Relaxed structures: Zn0.875Cd0.125Se/Zn0.75Mg0.25Se0.6875Te0.3125 on Zn0.875Cd0.125Se(001)

Each layer is strained to the substrate's lattice, and an alloy is one quasirandom cell.

Bulk Zn0.75Mg0.25Se0.6875Te0.3125, strained in its (001) plane (4 Mg, 11 Se, 5 Te and 12 Zn atoms), relaxed in r2SCAN+rVV10:
32
Lattice="8.0695 0 0 0 8.0695 0 0 0 12.0924" pbc="T T T"
Zn 4.123 4.004 0.832
Zn 7.983 4.104 0.776
Zn 0.027 7.999 0.886
Mg 4.034 0.001 1.037
Te 1.995 4.034 2.33
Se 6.078 4.046 2.332
Se 1.923 8.054 2.417
Se 6.168 8.053 2.413
Zn 1.979 1.937 3.845
Zn 6.128 2.037 3.783
Zn 6.109 6.032 3.815
Zn 1.981 6.121 3.875
Se 4.053 1.98 5.144
Se 4.05 6.089 5.164
Se 0.018 2.003 5.297
Se 0.006 6.067 5.316
Mg 3.866 4.034 6.624
Mg 4.023 0.002 6.75
Zn 0.057 4.022 6.692
Zn 0.021 0.016 6.757
Se 6.116 0.045 8.187
Te 6.062 4.04 8.221
Se 1.923 4.049 8.284
Se 1.948 8.037 8.287
Zn 6.073 1.937 9.706
Zn 1.959 2.017 9.671
Zn 1.911 6.032 9.772
Mg 6.223 6.217 9.84
Te 4.017 1.997 11.271
Te 3.987 6.043 11.341
Te 8.052 1.981 11.366
Se 0.079 6.084 11.449

A superlattice of the two layers (3 Cd, 5 Mg, 42 Se, 6 Te and 40 Zn atoms), relaxed in r2SCAN:
96
Lattice="8.0695 0 0 0 8.0695 0 0 0 35.2288" pbc="T T T"
Cd 4.048 4.022 0.637
Zn 4.069 0.007 0.671
Zn 8.051 4.028 0.699
Zn 8.042 8.049 0.687
Se 2.026 8.058 2.069
Se 6.05 8.065 2.135
Se 1.928 4.042 2.172
Se 6.138 4.035 2.218
Zn 2.004 1.99 3.505
Zn 2.006 6.076 3.549
Zn 6.07 1.996 3.577
Zn 6.067 6.071 3.584
Se 4.008 2.014 4.927
Se 0.031 2.005 4.951
Se 0.014 6.06 4.989
Se 4.025 6.052 4.97
Zn 0.027 0.017 6.368
Zn 4.008 0.019 6.364
Zn 0.031 4.013 6.371
Zn 4.007 4.013 6.369
Se 6.061 0.093 7.705
Se 6.056 3.926 7.727
Se 2.006 -0.001 7.805
Se 2.017 4.036 7.834
Zn 1.998 1.999 9.236
Zn 6.079 1.993 9.235
Zn 1.995 6.072 9.238
Cd 6.079 6.055 9.252
Se 4.037 1.915 10.605
Se 0.006 2.016 10.701
Se 3.924 6.155 10.72
Se 0.114 6.052 10.812
Zn 0.031 0.028 12.178
Zn 4.007 0.032 12.181
Zn 0.031 4.006 12.167
Cd 4.015 3.999 12.191
Se 2.018 0.027 13.64
Se 6.055 0.013 13.557
Se 1.904 4.016 13.732
Se 6.174 4.027 13.666
Zn 6.083 1.99 15.026
Zn 6.082 6.084 14.994
Zn 1.989 2.002 15.108
Zn 1.992 6.073 15.062
Se 4.069 2.043 16.427
Se 4.066 6.025 16.399
Se 8.037 1.981 16.511
Se 8.04 6.096 16.481
Zn 4.132 4.04 17.844
Zn 7.975 4.051 17.846
Mg 4.062 8.059 17.945
Zn 8.038 8.06 17.964
Te 2.012 4.046 19.355
Se 6.061 4.042 19.391
Se 1.959 8.064 19.388
Se 6.11 0 19.467
Zn 1.992 1.929 20.859
Zn 6.087 2.037 20.855
Zn 6.091 6.039 20.857
Zn 1.984 6.147 20.885
Se 4.027 1.979 22.222
Se 4.035 6.1 22.22
Se 0.023 2.001 22.321
Se 0.01 6.082 22.343
Zn 0.076 4.029 23.719
Mg 3.873 4.044 23.681
Zn 0.021 0.022 23.806
Mg 4.014 0 23.827
Se 6.12 0.044 25.255
Te 6.082 4.035 25.266
Se 1.933 4.062 25.336
Se 1.943 8.045 25.358
Zn 1.972 2.034 26.735
Zn 6.084 1.941 26.78
Zn 1.925 6.034 26.846
Mg 6.23 6.202 26.897
Te 4.024 2.002 28.346
Te -0.001 1.994 28.442
Te 3.999 6.047 28.421
Se 0.084 6.072 28.521
Zn 4.123 4.005 30.01
Zn 7.996 4.105 29.975
Zn 0.039 7.997 30.04
Mg 4.006 0.01 30.213
Te 2.012 4.027 31.547
Se 6.073 4.034 31.518
Se 6.165 8.043 31.548
Se 1.909 8.061 31.623
Zn 6.128 1.999 32.947
Zn 6.09 6.043 32.975
Zn 1.969 1.935 33.093
Zn 1.981 6.12 33.093
Se 4.081 1.896 34.339
Se 4.068 6.166 34.366
Se 8.04 2.008 34.512
Se 8.037 6.036 34.497
